Relaxed structures: amorphous Ta0.7Sc0.3O1.6N0.4 on GaN

The learned potential PET-MAD made the insulator by melting and quenching. DFT then relaxed each cell, the stacks only partly.

A periodic stack with two interfaces, and hydrogen caps where the channel is cut (Ga120H18N136O64Sc11Ta25), relaxed in r2SCAN:
374
Lattice="9.5674 5.5237 0 -9.5674 5.5237 0 0 0 46.2919" pbc="T T T"
Ga -1.529 2.737 0.049
Ga -3.156 5.492 0.048
Ga 0.015 5.493 0.006
Ga 3.208 5.511 0.03
Ga 4.79 8.246 0.012
Ga 1.608 2.731 0.076
Ga -6.338 5.489 0.083
Ga 0.041 11.006 0.083
N -3.155 1.832 0.602
N 4.837 4.6 0.59
N -6.347 7.346 0.65
N -0.002 7.332 0.637
N 3.187 7.352 0.637
N -1.59 10.088 0.558
N 0.031 1.803 0.704
N -4.735 4.555 0.684
N -1.565 4.578 0.658
N 1.606 4.584 0.651
N -3.174 7.327 0.658
N 1.633 10.072 0.656
Ga -1.605 10.117 2.548
Ga 0.004 1.839 2.628
Ga -4.772 4.595 2.612
Ga -1.591 4.603 2.603
Ga 1.593 4.606 2.6
Ga 4.798 4.604 2.559
Ga -6.369 7.366 2.598
Ga -3.186 7.364 2.589
Ga -0.005 7.364 2.579
Ga 3.185 7.367 2.591
Ga 6.382 7.36 2.571
Ga 1.601 10.115 2.606
N 0 0 3.237
N -4.784 2.762 3.237
N -1.595 2.762 3.237
N 1.595 2.762 3.237
N 4.784 2.762 3.237
N -6.378 5.524 3.237
N -3.189 5.524 3.237
N 0 5.524 3.237
N 3.189 5.524 3.237
N 6.378 5.524 3.237
N -1.595 8.286 3.237
N 1.595 8.286 3.237
Ga 0 0 5.194
Ga -4.784 2.762 5.194
Ga -1.595 2.762 5.194
Ga 1.595 2.762 5.194
Ga 4.784 2.762 5.194
Ga -6.378 5.524 5.194
Ga -3.189 5.524 5.194
Ga 0 5.524 5.194
Ga 3.189 5.524 5.194
Ga 6.378 5.524 5.194
Ga -1.595 8.286 5.194
Ga 1.595 8.286 5.194
N -3.189 1.841 5.835
N 0 1.841 5.835
N 3.189 1.841 5.835
N -7.973 4.603 5.835
N -4.784 4.603 5.835
N -1.595 4.603 5.835
N 1.595 4.603 5.835
N 4.784 4.603 5.835
N 7.973 4.603 5.835
N -3.189 7.365 5.835
N 0 7.365 5.835
N 3.189 7.365 5.835
Ga -3.189 1.841 7.792
Ga 0 1.841 7.792
Ga 3.189 1.841 7.792
Ga -7.973 4.603 7.792
Ga -4.784 4.603 7.792
Ga -1.595 4.603 7.792
Ga 1.595 4.603 7.792
Ga 4.784 4.603 7.792
Ga 7.973 4.603 7.792
Ga -3.189 7.365 7.792
Ga 0 7.365 7.792
Ga 3.189 7.365 7.792
N 0 0 8.432
N -4.784 2.762 8.432
N -1.595 2.762 8.432
N 1.595 2.762 8.432
N 4.784 2.762 8.432
N -6.378 5.524 8.432
N -3.189 5.524 8.432
N 0 5.524 8.432
N 3.189 5.524 8.432
N 6.378 5.524 8.432
N -1.595 8.286 8.432
N 1.595 8.286 8.432
Ga 0 0 10.389
Ga -4.784 2.762 10.389
Ga -1.595 2.762 10.389
Ga 1.595 2.762 10.389
Ga 4.784 2.762 10.389
Ga -6.378 5.524 10.389
Ga -3.189 5.524 10.389
Ga 0 5.524 10.389
Ga 3.189 5.524 10.389
Ga 6.378 5.524 10.389
Ga -1.595 8.286 10.389
Ga 1.595 8.286 10.389
N -3.189 1.841 11.029
N 0 1.841 11.029
N 3.189 1.841 11.029
N -7.973 4.603 11.029
N -4.784 4.603 11.029
N -1.595 4.603 11.029
N 1.595 4.603 11.029
N 4.784 4.603 11.029
N 7.973 4.603 11.029
N -3.189 7.365 11.029
N 0 7.365 11.029
N 3.189 7.365 11.029
H -3.189 1.841 12.049
H 0 1.841 12.049
H 3.189 1.841 12.049
H -7.973 4.603 12.049
H -1.595 4.603 12.049
H 4.784 4.603 12.049
H -3.189 7.365 12.049
H 0 7.365 12.049
H 3.189 7.365 12.049
H -3.189 1.841 16.009
H 0 1.841 16.009
H 3.189 1.841 16.009
H -7.973 4.603 16.009
H -1.595 4.603 16.009
H 4.784 4.603 16.009
H -3.189 7.365 16.009
H 0 7.365 16.009
H 3.189 7.365 16.009
N -3.189 1.841 17.029
N 0 1.841 17.029
N 3.189 1.841 17.029
N -7.973 4.603 17.029
N -4.784 4.603 17.029
N -1.595 4.603 17.029
N 1.595 4.603 17.029
N 4.784 4.603 17.029
N 7.973 4.603 17.029
N -3.189 7.365 17.029
N 0 7.365 17.029
N 3.189 7.365 17.029
Ga 0 0 17.669
Ga -4.784 2.762 17.669
Ga -1.595 2.762 17.669
Ga 1.595 2.762 17.669
Ga 4.784 2.762 17.669
Ga -6.378 5.524 17.669
Ga -3.189 5.524 17.669
Ga 0 5.524 17.669
Ga 3.189 5.524 17.669
Ga 6.378 5.524 17.669
Ga -1.595 8.286 17.669
Ga 1.595 8.286 17.669
N 0 0 19.626
N -4.784 2.762 19.626
N -1.595 2.762 19.626
N 1.595 2.762 19.626
N 4.784 2.762 19.626
N -6.378 5.524 19.626
N -3.189 5.524 19.626
N 0 5.524 19.626
N 3.189 5.524 19.626
N 6.378 5.524 19.626
N -1.595 8.286 19.626
N 1.595 8.286 19.626
Ga -3.189 1.841 20.266
Ga 0 1.841 20.266
Ga 3.189 1.841 20.266
Ga -7.973 4.603 20.266
Ga -4.784 4.603 20.266
Ga -1.595 4.603 20.266
Ga 1.595 4.603 20.266
Ga 4.784 4.603 20.266
Ga 7.973 4.603 20.266
Ga -3.189 7.365 20.266
Ga 0 7.365 20.266
Ga 3.189 7.365 20.266
N -3.189 1.841 22.223
N 0 1.841 22.223
N 3.189 1.841 22.223
N -7.973 4.603 22.223
N -4.784 4.603 22.223
N -1.595 4.603 22.223
N 1.595 4.603 22.223
N 4.784 4.603 22.223
N 7.973 4.603 22.223
N -3.189 7.365 22.223
N 0 7.365 22.223
N 3.189 7.365 22.223
Ga 0 0 22.863
Ga -4.784 2.762 22.863
Ga -1.595 2.762 22.863
Ga 1.595 2.762 22.863
Ga 4.784 2.762 22.863
Ga -6.378 5.524 22.863
Ga -3.189 5.524 22.863
Ga 0 5.524 22.863
Ga 3.189 5.524 22.863
Ga 6.378 5.524 22.863
Ga -1.595 8.286 22.863
Ga 1.595 8.286 22.863
N 0 0 24.82
N -4.784 2.762 24.82
N -1.595 2.762 24.82
N 1.595 2.762 24.82
N 4.784 2.762 24.82
N -6.378 5.524 24.82
N -3.189 5.524 24.82
N 0 5.524 24.82
N 3.189 5.524 24.82
N 6.378 5.524 24.82
N -1.595 8.286 24.82
N 1.595 8.286 24.82
Ga -1.597 4.607 25.445
Ga 1.597 4.613 25.447
Ga 0.006 1.84 25.463
Ga 3.189 1.841 25.466
Ga -7.971 4.616 25.458
Ga -4.793 4.597 25.47
Ga 4.788 4.606 25.494
Ga 7.963 4.611 25.475
Ga -3.196 7.376 25.471
Ga -0.004 7.374 25.455
Ga 3.19 7.368 25.473
Ga 6.362 7.363 25.491
N 0.002 1.858 27.424
N 3.161 1.859 27.408
N -4.822 4.61 27.417
N -1.62 4.629 27.39
N 7.932 4.64 27.409
N -7.978 4.657 27.394
N 1.58 4.661 27.372
N -3.231 7.401 27.438
N -0.028 7.41 27.403
N 3.167 7.398 27.419
N 4.774 4.622 27.456
N 6.328 7.392 27.466
Ga -1.607 2.767 27.959
Ga 1.584 2.822 28.032
Ga 9.548 5.528 28.043
Ga -3.246 5.551 27.982
Ga -0.001 5.569 27.986
Ga 1.573 8.331 27.995
Ga -4.836 2.793 28.15
Ga 4.721 2.779 28.083
Ga -6.396 5.562 28.072
Ga 3.167 5.564 28.056
Ga -1.626 8.321 28.051
Ga 6.357 5.552 28.166
O -1.521 2.864 29.837
O 1.802 3.175 29.793
O -3.206 5.45 29.848
O -0.214 5.552 29.827
O 1.482 8.66 29.802
O -6.23 5.54 29.936
O 3.264 5.554 29.891
O -1.627 8.463 29.891
O -0.183 10.935 29.875
O 4.574 2.729 29.966
O 6.385 5.642 30.023
O 4.421 8.354 29.994
Ta -1.664 4.654 30.539
Ta 2.955 4.016 31.03
Ta -0.135 9.252 31.034
Sc -1.465 1.047 31.11
Ta 3.018 9.279 31.103
Sc 6.273 3.628 31.157
Ta -5.361 6.686 31.459
Sc 4.898 6.652 31.51
O 4.666 4.623 31.861
O 1.374 9.968 31.926
O 0.05 7.526 32.035
O -1.548 10.088 31.985
O -2.908 1.962 32.055
O -3.793 7.423 32.091
N 2.947 7.595 32.1
N 2.837 2.258 32.226
O -1.701 4.763 32.327
O -0.219 2.178 32.445
N 1.677 4.717 32.412
N -5.509 4.917 32.396
Ta 1.495 6.652 32.827
Ta 1.253 2.957 33.404
Sc -1.872 3.08 33.487
O 4.68 6.647 33.735
O -3.752 3.574 34.118
Ta -5.499 4.444 34.353
O -0.07 3.976 34.485
O 2.331 9.266 34.607
O 1.266 6.927 34.698
O 0.719 1.203 34.819
N -2.198 1.466 34.994
O 2.441 2.998 34.967
O -5.717 6.112 35.138
Ta 5.471 7.299 35.192
Sc 0.278 5.398 35.972
Ta -0.742 0.786 36.074
Ta 2.393 1.483 36.07
Ta 1.214 8.635 36.091
N -5.009 3.436 36.154
N -0.396 9.95 36.341
O 4.675 6.034 36.474
O -0.2 7.368 36.611
O -7.37 4.94 37.048
O -1.284 4.864 37.111
O 1.901 5.187 37.068
O 0.735 1.399 37.291
O -3.049 7.06 37.329
O 3.37 2.283 37.403
N 2.33 7.944 37.524
Sc -1.569 8.485 37.505
O -1.88 1.163 37.747
Ta 3.309 6.18 37.752
Ta -5.64 3.759 37.904
Ta -2.397 5.484 38.424
O -4.436 5.316 38.574
Sc -4.656 7.515 38.553
Ta -8.686 5.344 38.698
N 4.823 7.786 38.686
Ta -2.883 1.956 39.158
N -0.566 9.611 39.162
O 3.706 5.191 39.276
O -3.415 9.017 39.329
O -2.319 3.747 39.441
N -1.594 6.9 39.483
O -7.053 4.676 39.593
O 0.712 1.25 39.807
O -6.028 7.184 40.074
Ta -1.679 8.571 40.38
Sc 1.892 2.715 40.746
N 6.602 6.347 40.675
Sc 4.967 4.772 40.754
Ta -6.228 5.649 41.238
O 3.297 3.839 41.664
O -0.419 8.499 41.852
O -3.149 8.715 41.866
O 0.202 3.429 42.203
O -6.027 3.826 42.167
N -4.549 6.001 42.201
N -7.571 6.642 42.19
O 4.722 6.224 42.316
O 1.49 6.516 42.31
O -1.471 5.993 42.369
O -1.107 1.054 42.484
O -2.922 3.309 42.666
Ta 6.555 6.856 42.671
Ta -1.164 4.292 43.171
Sc 3.12 7.129 43.236
Ta 0.011 7.265 43.21
Ta -3.295 7.44 43.299
Ta 0.493 1.523 43.385
Ta -4.736 4.49 43.495
Sc 3.252 3.696 43.598
O 6.561 5.937 44.325
N -1.67 7.854 44.333
O -3.117 5.323 44.438
O -0.114 5.418 44.413
O 1.394 7.996 44.424
N -4.64 8.204 44.359
O 4.637 8.212 44.425
O 1.679 2.736 44.502
O -1.059 2.861 44.533
O 3.156 5.482 44.485
O -5.97 5.287 44.594
O -9.16 5.684 44.588
Ga 6.418 5.537 46.137
Ga -1.598 8.221 46.176
Ga 1.577 8.246 46.274
Ga -4.734 8.252 46.257

A periodic stack with two interfaces, and hydrogen caps where the channel is cut (Ga120H18N136O64Sc11Ta25), relaxed in r2SCAN:
374
Lattice="9.5674 5.5237 0 -9.5674 5.5237 0 0 0 47.055" pbc="T T T"
Ga 1.62 8.318 0.05
Ga -4.739 2.747 0.066
Ga 1.569 2.752 0.058
Ga 0.065 5.559 0.08
Ga 3.172 5.516 0.266
N -3.119 1.815 0.619
N 3.179 1.835 0.634
N -7.966 4.636 0.629
N 4.798 4.588 0.56
N -1.59 4.676 0.643
N -3.134 7.389 0.584
N -1.562 10.101 0.598
N -0.033 1.877 0.669
N -4.829 4.594 0.664
N 1.618 4.565 0.738
N 0.03 7.392 0.676
N 3.211 7.359 0.664
Ga -3.166 1.833 2.568
Ga -0.015 1.845 2.594
Ga -7.971 4.617 2.58
Ga -4.795 4.609 2.596
Ga -1.601 4.61 2.586
Ga 4.804 4.593 2.584
Ga -6.38 7.36 2.584
Ga -3.167 7.368 2.551
Ga -0.007 7.375 2.598
Ga 3.191 7.379 2.632
Ga -1.586 10.116 2.551
Ga 1.587 4.59 2.665
N 0 0 3.237
N -4.784 2.762 3.237
N -1.595 2.762 3.237
N 1.595 2.762 3.237
N 4.784 2.762 3.237
N -6.378 5.524 3.237
N -3.189 5.524 3.237
N 0 5.524 3.237
N 3.189 5.524 3.237
N 6.378 5.524 3.237
N -1.595 8.286 3.237
N 1.595 8.286 3.237
Ga 0 0 5.194
Ga -4.784 2.762 5.194
Ga -1.595 2.762 5.194
Ga 1.595 2.762 5.194
Ga 4.784 2.762 5.194
Ga -6.378 5.524 5.194
Ga -3.189 5.524 5.194
Ga 0 5.524 5.194
Ga 3.189 5.524 5.194
Ga 6.378 5.524 5.194
Ga -1.595 8.286 5.194
Ga 1.595 8.286 5.194
N -3.189 1.841 5.835
N 0 1.841 5.835
N 3.189 1.841 5.835
N -7.973 4.603 5.835
N -4.784 4.603 5.835
N -1.595 4.603 5.835
N 1.595 4.603 5.835
N 4.784 4.603 5.835
N 7.973 4.603 5.835
N -3.189 7.365 5.835
N 0 7.365 5.835
N 3.189 7.365 5.835
Ga -3.189 1.841 7.792
Ga 0 1.841 7.792
Ga 3.189 1.841 7.792
Ga -7.973 4.603 7.792
Ga -4.784 4.603 7.792
Ga -1.595 4.603 7.792
Ga 1.595 4.603 7.792
Ga 4.784 4.603 7.792
Ga 7.973 4.603 7.792
Ga -3.189 7.365 7.792
Ga 0 7.365 7.792
Ga 3.189 7.365 7.792
N 0 0 8.432
N -4.784 2.762 8.432
N -1.595 2.762 8.432
N 1.595 2.762 8.432
N 4.784 2.762 8.432
N -6.378 5.524 8.432
N -3.189 5.524 8.432
N 0 5.524 8.432
N 3.189 5.524 8.432
N 6.378 5.524 8.432
N -1.595 8.286 8.432
N 1.595 8.286 8.432
Ga 0 0 10.389
Ga -4.784 2.762 10.389
Ga -1.595 2.762 10.389
Ga 1.595 2.762 10.389
Ga 4.784 2.762 10.389
Ga -6.378 5.524 10.389
Ga -3.189 5.524 10.389
Ga 0 5.524 10.389
Ga 3.189 5.524 10.389
Ga 6.378 5.524 10.389
Ga -1.595 8.286 10.389
Ga 1.595 8.286 10.389
N -3.189 1.841 11.029
N 0 1.841 11.029
N 3.189 1.841 11.029
N -7.973 4.603 11.029
N -4.784 4.603 11.029
N -1.595 4.603 11.029
N 1.595 4.603 11.029
N 4.784 4.603 11.029
N 7.973 4.603 11.029
N -3.189 7.365 11.029
N 0 7.365 11.029
N 3.189 7.365 11.029
H -3.189 1.841 12.049
H 0 1.841 12.049
H 3.189 1.841 12.049
H -7.973 4.603 12.049
H -1.595 4.603 12.049
H 4.784 4.603 12.049
H -3.189 7.365 12.049
H 0 7.365 12.049
H 3.189 7.365 12.049
H -3.189 1.841 16.009
H 0 1.841 16.009
H 3.189 1.841 16.009
H -7.973 4.603 16.009
H -1.595 4.603 16.009
H 4.784 4.603 16.009
H -3.189 7.365 16.009
H 0 7.365 16.009
H 3.189 7.365 16.009
N -3.189 1.841 17.029
N 0 1.841 17.029
N 3.189 1.841 17.029
N -7.973 4.603 17.029
N -4.784 4.603 17.029
N -1.595 4.603 17.029
N 1.595 4.603 17.029
N 4.784 4.603 17.029
N 7.973 4.603 17.029
N -3.189 7.365 17.029
N 0 7.365 17.029
N 3.189 7.365 17.029
Ga 0 0 17.669
Ga -4.784 2.762 17.669
Ga -1.595 2.762 17.669
Ga 1.595 2.762 17.669
Ga 4.784 2.762 17.669
Ga -6.378 5.524 17.669
Ga -3.189 5.524 17.669
Ga 0 5.524 17.669
Ga 3.189 5.524 17.669
Ga 6.378 5.524 17.669
Ga -1.595 8.286 17.669
Ga 1.595 8.286 17.669
N 0 0 19.626
N -4.784 2.762 19.626
N -1.595 2.762 19.626
N 1.595 2.762 19.626
N 4.784 2.762 19.626
N -6.378 5.524 19.626
N -3.189 5.524 19.626
N 0 5.524 19.626
N 3.189 5.524 19.626
N 6.378 5.524 19.626
N -1.595 8.286 19.626
N 1.595 8.286 19.626
Ga -3.189 1.841 20.266
Ga 0 1.841 20.266
Ga 3.189 1.841 20.266
Ga -7.973 4.603 20.266
Ga -4.784 4.603 20.266
Ga -1.595 4.603 20.266
Ga 1.595 4.603 20.266
Ga 4.784 4.603 20.266
Ga 7.973 4.603 20.266
Ga -3.189 7.365 20.266
Ga 0 7.365 20.266
Ga 3.189 7.365 20.266
N -3.189 1.841 22.223
N 0 1.841 22.223
N 3.189 1.841 22.223
N -7.973 4.603 22.223
N -4.784 4.603 22.223
N -1.595 4.603 22.223
N 1.595 4.603 22.223
N 4.784 4.603 22.223
N 7.973 4.603 22.223
N -3.189 7.365 22.223
N 0 7.365 22.223
N 3.189 7.365 22.223
Ga 0 0 22.863
Ga -4.784 2.762 22.863
Ga -1.595 2.762 22.863
Ga 1.595 2.762 22.863
Ga 4.784 2.762 22.863
Ga -6.378 5.524 22.863
Ga -3.189 5.524 22.863
Ga 0 5.524 22.863
Ga 3.189 5.524 22.863
Ga 6.378 5.524 22.863
Ga -1.595 8.286 22.863
Ga 1.595 8.286 22.863
N 0 0 24.82
N -4.784 2.762 24.82
N -1.595 2.762 24.82
N 1.595 2.762 24.82
N 4.784 2.762 24.82
N -6.378 5.524 24.82
N -3.189 5.524 24.82
N 0 5.524 24.82
N 3.189 5.524 24.82
N 6.378 5.524 24.82
N -1.595 8.286 24.82
N 1.595 8.286 24.82
Ga -0.007 1.848 25.432
Ga 3.188 1.845 25.424
Ga -4.771 4.607 25.438
Ga 3.184 7.364 25.445
Ga 1.597 10.118 25.426
Ga -3.183 1.838 25.478
Ga -1.586 4.599 25.49
Ga 1.587 4.605 25.483
Ga 4.777 4.602 25.47
Ga -3.183 7.378 25.515
Ga -0.011 7.378 25.517
Ga -1.619 10.109 25.495
N 3.164 1.836 27.336
N 1.587 10.122 27.349
N -0.033 1.834 27.365
N -4.743 4.616 27.368
N 4.738 4.591 27.414
N 3.184 7.357 27.368
N 6.383 7.36 27.441
N -1.572 4.583 27.453
N 1.566 4.583 27.451
N 7.9 4.587 27.478
N -3.194 7.407 27.508
N -0.035 7.415 27.476
Ga -6.375 5.517 27.933
Ga -0.017 11.023 27.882
Ga 1.571 2.715 27.988
Ga 4.715 2.753 28.048
Ga 3.163 5.534 28.032
Ga 4.765 8.294 27.961
Ga -1.586 2.745 28.085
Ga -3.167 5.531 28.061
Ga 6.292 5.52 28.122
Ga 1.607 8.313 28.081
Ga -0.005 5.552 28.15
Ga -1.603 8.32 28.304
O -0.087 10.973 29.73
O 1.45 2.219 29.814
O -4.743 2.905 29.807
N -6.254 5.499 29.789
O -2.746 5.703 29.846
O 4.224 2.791 29.859
O 3.012 5.598 29.9
O 5.863 5.609 29.922
N 1.984 8.336 29.925
O -1.472 2.433 29.994
N 0.078 5.849 30.014
N -1.593 8.357 30.392
Ta -0.181 1.271 30.937
Ta -6.093 3.834 30.936
Ta 1.683 6.64 30.908
Ta -6.529 7.084 30.861
Ta -1.567 6.502 31.04
Sc 6.152 7.331 31.013
Sc 4.404 4.655 31.237
O 7.716 6.252 31.85
Ta -1.647 9.704 31.926
O 1.326 1.791 32.136
O -4.216 3.534 32.137
O 6.068 3.953 32.227
O 0.178 10.641 32.217
O 3.837 2.727 32.286
N -6.267 5.448 32.294
O 0.106 6.725 32.31
N 2.631 8.083 32.269
O 2.399 5.323 32.416
O 4.988 6.334 32.37
O -2.792 6.138 32.559
Ta -7.84 5.574 33.424
Ta 3.877 7.433 33.537
Sc -4.06 7.915 33.536
O -1.406 8.863 33.522
Sc 2.449 3.214 33.795
Ta -3.784 4.582 33.773
Ta 1.054 6.107 33.936
N 0.668 4.306 34.426
O -2.22 3.865 34.519
N -5.14 3.423 34.639
O 1.349 9.641 34.58
N 2.033 1.421 34.665
O -4.34 6.159 34.68
O 4.205 3.092 34.804
N 2.654 6.787 34.86
O -0.171 6.937 35.1
Sc -0.349 8.957 35.448
Ta -0.66 3.831 35.816
Sc -5.952 6.895 35.995
O 7.873 4.878 36.116
Ta 2.913 8.804 36.182
O -0.788 2.086 36.621
O -6.378 5.039 36.621
O -1.365 5.171 36.783
O 1.121 8.351 36.792
O 0.974 4.327 37.074
Sc 0.216 6.458 37.225
O 3.074 2.532 37.546
Ta 7.948 6.119 37.47
O 3.833 7.937 37.46
O -1.223 7.876 37.765
O 6.391 6.887 38.05
Ta 2.334 3.963 38.382
O 3.781 5.087 38.398
O -0.446 10.698 38.636
O 1.271 6.136 38.886
Sc 4.567 6.854 38.944
O 6.79 4.577 39.202
Ta -1.125 8.94 39.23
O 1.844 3.058 40.051
O 0.397 8.44 40.23
O -3.92 5.186 40.449
O 3.83 8.241 40.383
O -2.328 8.104 40.57
Ta 0.877 6.623 40.7
O -0.727 5.8 40.81
O 4.396 3.189 40.934
Ta 5.949 4.207 40.862
O 5.096 5.928 40.886
N 2.466 5.372 41.017
Ta -4.996 4.082 41.504
Sc -2.572 6.159 41.601
Ta 2.616 3.57 41.73
Ta 3.56 6.411 42.287
O 6.893 4.451 42.508
O -6.083 5.177 42.553
N 1.566 7.152 42.641
O 0.368 0.634 42.813
O 0.928 3.406 42.825
O 4.676 7.991 42.771
N -3.573 4.683 42.932
O -3.728 7.377 42.952
O 3.072 2.014 43.118
O -2.357 1.741 43.154
N 3.841 4.831 43.237
O -0.903 5.765 43.383
Sc 8.135 5.648 43.707
Ta -4.853 6.186 43.879
Ta -3.298 3.082 44.031
Sc 5.52 3.802 43.988
Ta 1.521 1.294 44.069
Ta -0.118 4.281 44.209
Ta 0.484 7.246 44.285
N -1.591 3.408 45.134
O 6.586 5.102 45.147
O -6.644 5.827 45.108
O -1.085 8.15 45.054
O 0.059 0.314 45.235
O -4.794 7.945 45.212
O 1.225 2.806 45.272
O -3.864 5.416 45.322
N 0.764 5.592 45.349
O 5.069 8.057 45.346
O 1.7 8.238 45.29
Ga 6.435 5.502 46.944
Ga -1.513 8.287 46.894
Ga 0 0.039 47.043
Ga -1.574 2.842 46.979
Ga -6.392 5.531 46.983
Ga -3.231 5.531 47.044
Ga -4.779 8.221 47.021
